Relaxed point defects in C3S2 (Cmce)

Each is one defect in a periodic cell, named by the atoms that it adds and removes. Nearby atoms may have rearranged, and its site needn't be the most stable one. Unless it was free, the lattice is the bulk crystal's, which may come from another functional.

Mn in place of one S atom (C36MnS23, charge -2, atomic moments summing to 1.3 μB), loosely relaxed in r2SCAN+rVV10:
60
Lattice="9.1971 -2.5712 0 0 10.285 0 3.0657 -2.5712 12.9996" pbc="T T T"
C 6.226 0.973 0.436
C 9.157 3.356 0.82
C 3.017 3.458 0.831
C 6.103 6.132 0.791
C 3.164 8.792 0.76
C 9.133 -1.559 0.896
S 6.065 1.861 1.74
S 3.199 -0.383 1.84
S 6.077 7.231 1.887
S 9.086 -0.491 2.019
S 9.233 4.376 1.997
S 3.028 4.452 2.02
S 6.213 4.6 4.175
S 3.073 7.286 4.209
S 9.245 -3.077 4.38
S 5.94 -0.509 4.403
S 3.16 1.734 4.603
C 3.025 6.197 5.317
C 6.169 3.6 5.359
C 5.906 -1.568 5.532
C 9.209 6.139 5.503
S 8.996 0.675 5.603
C 3.042 0.861 5.92
C 2.982 5.303 6.22
C 6.138 2.765 6.319
C 9.171 5.247 6.413
C 5.9 -2.45 6.459
C 9.109 -0.304 6.825
C 2.978 0.123 6.938
C 2.934 4.426 7.147
C 6.144 1.886 7.24
C 9.131 4.347 7.315
C 5.935 6.926 7.347
C 9.276 -1.096 7.811
C 2.658 -0.54 8.04
S 2.869 3.371 8.278
S 6.167 0.816 8.361
S 9.08 3.25 8.408
S 5.993 5.817 8.438
C 9.691 -1.917 8.723
S 2.877 8.226 8.69
Mn 10.644 -3.101 9.625
S 3.225 0.697 10.685
S 9.275 5.741 10.733
S 6.105 -1.851 10.781
S 9.245 0.717 10.841
S 6.127 3.273 10.906
S 3.124 5.774 11.049
C 9.656 -3.03 11.321
C 6.083 -0.803 11.923
C 3.041 1.68 11.896
C 9.207 1.772 11.975
C 6.173 4.376 12
C 3.076 6.896 12.12
C 9.425 -2.309 12.409
C 12.203 -0.047 12.851
C 6.067 0.062 12.86
C 9.182 2.657 12.895
C 6.208 5.289 12.885
C 12.241 -5.035 12.997

Mn in place of one S atom (C36MnS23, atomic moments summing to 3 μB), loosely relaxed in r2SCAN+rVV10:
60
Lattice="9.1971 -2.5712 0 0 10.285 0 3.0657 -2.5712 12.9996" pbc="T T T"
C 6.225 0.956 0.503
C 3.046 3.468 0.813
C 6.101 6.141 0.812
C 3.142 8.742 0.763
C 9.16 -1.6 0.882
C 9.117 3.406 0.876
S 6.079 1.917 1.736
S 3.141 -0.45 1.86
S 6.094 7.227 1.919
S 9.123 -0.508 1.981
S 9.149 4.414 2.044
S 3.06 4.5 1.97
S 6.178 4.57 4.212
S 3.074 7.26 4.226
S 9.194 -3.12 4.37
S 5.971 -0.481 4.362
S 2.948 1.874 4.555
C 6.129 3.541 5.369
C 3.035 6.198 5.355
C 6.001 -1.548 5.485
C 9.192 6.101 5.497
S 9.096 0.794 5.579
C 2.848 0.913 5.785
C 6.088 2.688 6.316
C 3.01 5.322 6.28
C 6.031 -2.433 6.403
C 9.189 5.215 6.415
C 9.16 -0.17 6.769
C 2.818 0.091 6.756
C 6.062 1.814 7.243
C 3.015 4.464 7.223
C 9.148 4.32 7.322
C 6.056 6.943 7.297
C 9.29 -0.985 7.77
C 2.636 -0.641 7.809
S 6.057 0.747 8.368
S 9.089 3.243 8.435
S 3.014 3.424 8.372
S 6.091 5.842 8.389
S 2.995 -1.929 8.727
C 9.663 -1.801 8.661
Mn 10.576 -3.132 9.678
S 3.32 0.762 10.749
S 6.159 -1.895 10.813
S 9.199 0.737 10.848
S 9.286 5.634 10.801
S 6.129 3.27 10.863
S 3.117 5.76 11.009
C 9.573 -3.192 11.495
C 6.126 -0.837 11.945
C 3.06 1.739 11.951
C 9.179 1.792 11.984
C 6.173 4.357 11.97
C 3.082 6.86 12.101
C 9.394 -2.41 12.521
C 6.101 0.041 12.869
C 12.186 -0.001 12.903
C 9.17 2.673 12.905
C 6.204 5.26 12.868
C 12.254 -5.079 12.987

Mn in place of one S atom (C36MnS23, charge +2, atomic moments summing to 3 μB), loosely relaxed in r2SCAN+rVV10:
60
Lattice="9.1971 -2.5712 0 0 10.285 0 3.0657 -2.5712 12.9996" pbc="T T T"
C 9.151 2.638 0.027
C 6.181 4.9 0.04
C 9.158 -1.629 0.723
C 3.041 3.512 0.723
C 3.058 8.721 0.771
C 6.151 5.838 0.927
C 6.089 1.074 0.951
C 9.215 3.36 1.089
S 9.131 -0.53 1.82
S 3.039 4.562 1.849
S 2.994 -0.489 1.886
S 6.097 6.978 1.959
S 5.995 2.105 2.077
S 9.266 4.204 2.372
S 9.247 7.103 4.146
S 6.092 -0.592 4.186
S 3.13 7.197 4.158
S 3.15 2.06 4.273
S 6.242 4.584 4.416
C 6.097 -1.622 5.349
S 9.125 0.274 5.331
C 3.037 6.128 5.278
C 3.096 0.991 5.399
C 9.239 6.137 5.359
C 6.197 3.507 5.532
C 2.971 5.251 6.201
C 6.103 -2.468 6.297
C 3.037 0.121 6.327
C 9.229 5.323 6.34
C 6.149 2.622 6.447
C 9.163 -0.504 6.631
C 2.963 4.389 7.14
C 6.059 6.952 7.238
C 3.004 -0.725 7.283
C 9.207 4.486 7.302
C 6.07 1.745 7.37
C 9.211 -1.129 7.775
S 2.965 3.339 8.281
S 6.001 5.908 8.376
S 2.97 -1.739 8.452
S 5.977 0.683 8.492
S 9.185 3.473 8.475
C 9.271 -1.526 8.963
S 9.248 0.698 10.719
S 6.598 -1.859 10.754
Mn 9.281 -1.751 10.812
S 2.742 0.89 10.815
S 6.285 3.325 10.802
S 3.076 5.812 10.771
S 9.314 6.132 10.789
C 6.331 -0.803 11.882
C 6.227 4.381 11.935
C 3.063 6.867 11.903
C 2.912 1.863 12.035
C 9.266 -3.328 12.144
C 9.245 1.526 12.067
C 3.044 -2.531 12.823
C 6.156 0.064 12.786
C 9.232 -2.314 12.941
C 6.18 5.259 12.859

Mn in place of one S atom (C36MnS23, charge -3), loosely relaxed in r2SCAN+rVV10:
60
Lattice="9.1971 -2.5712 0 0 10.285 0 3.0657 -2.5712 12.9996" pbc="T T T"
C 3.162 7.817 0.119
C 6.096 0.764 0.575
C 2.552 2.867 0.608
C 8.868 3.627 0.722
C 8.751 -2.263 0.795
C 3.162 8.433 1.231
C 2.599 3.94 1.286
C 8.71 -1.492 1.805
S 9.021 4.513 2.036
S 5.71 1.166 2.052
S 2.678 5.26 2.092
S 3.155 -1.062 2.566
S 8.664 -0.56 3.048
S 6.034 4.35 3.348
S 3.021 1.85 4.001
C 6.081 3.695 4.747
S 9.624 6.629 4.757
S 3.861 6.689 4.771
S 1.532 4.671 5.151
C 3.285 1.008 5.284
C 2.917 5.551 5.61
C 6.151 3.105 5.877
C 9.575 5.76 6.043
C 4.891 6.921 6.195
C 5.924 7.788 6.154
C 3.501 0.298 6.315
S 7.056 -1.58 6.643
C 10.672 1.319 6.721
C 3.333 5.313 6.927
C 6.234 2.467 6.977
C 9.684 0.463 7.13
C 9.525 5.05 7.097
C 4.453 6.113 7.305
C 3.697 -0.371 7.391
C 2.536 4.314 7.572
C 9.427 4.364 8.172
C 9.523 -0.043 8.311
S 6.348 1.621 8.271
S 3.963 -1.187 8.672
S 5.182 6.167 8.813
S 2.902 3.542 9.029
S 7.367 -1.462 9.206
C 8.662 -0.32 9.369
S 9.298 3.541 9.473
S 10.35 -2.939 9.837
Mn 10.722 -0.668 9.975
C 9.047 0.356 10.546
S 3.697 1.263 10.739
S 6.149 3.857 10.667
C 9.961 -2.083 11.17
C 11.835 -0.32 11.54
C 8.84 1.122 11.54
S 2.836 6.289 11.574
S 5.809 -1.967 11.939
C 6.201 4.609 12.013
C 9.48 -2.125 12.398
C 11.863 0.365 12.681
S 8.723 2.118 12.753
C 11.896 4.656 12.795
C 5.685 -0.746 12.873
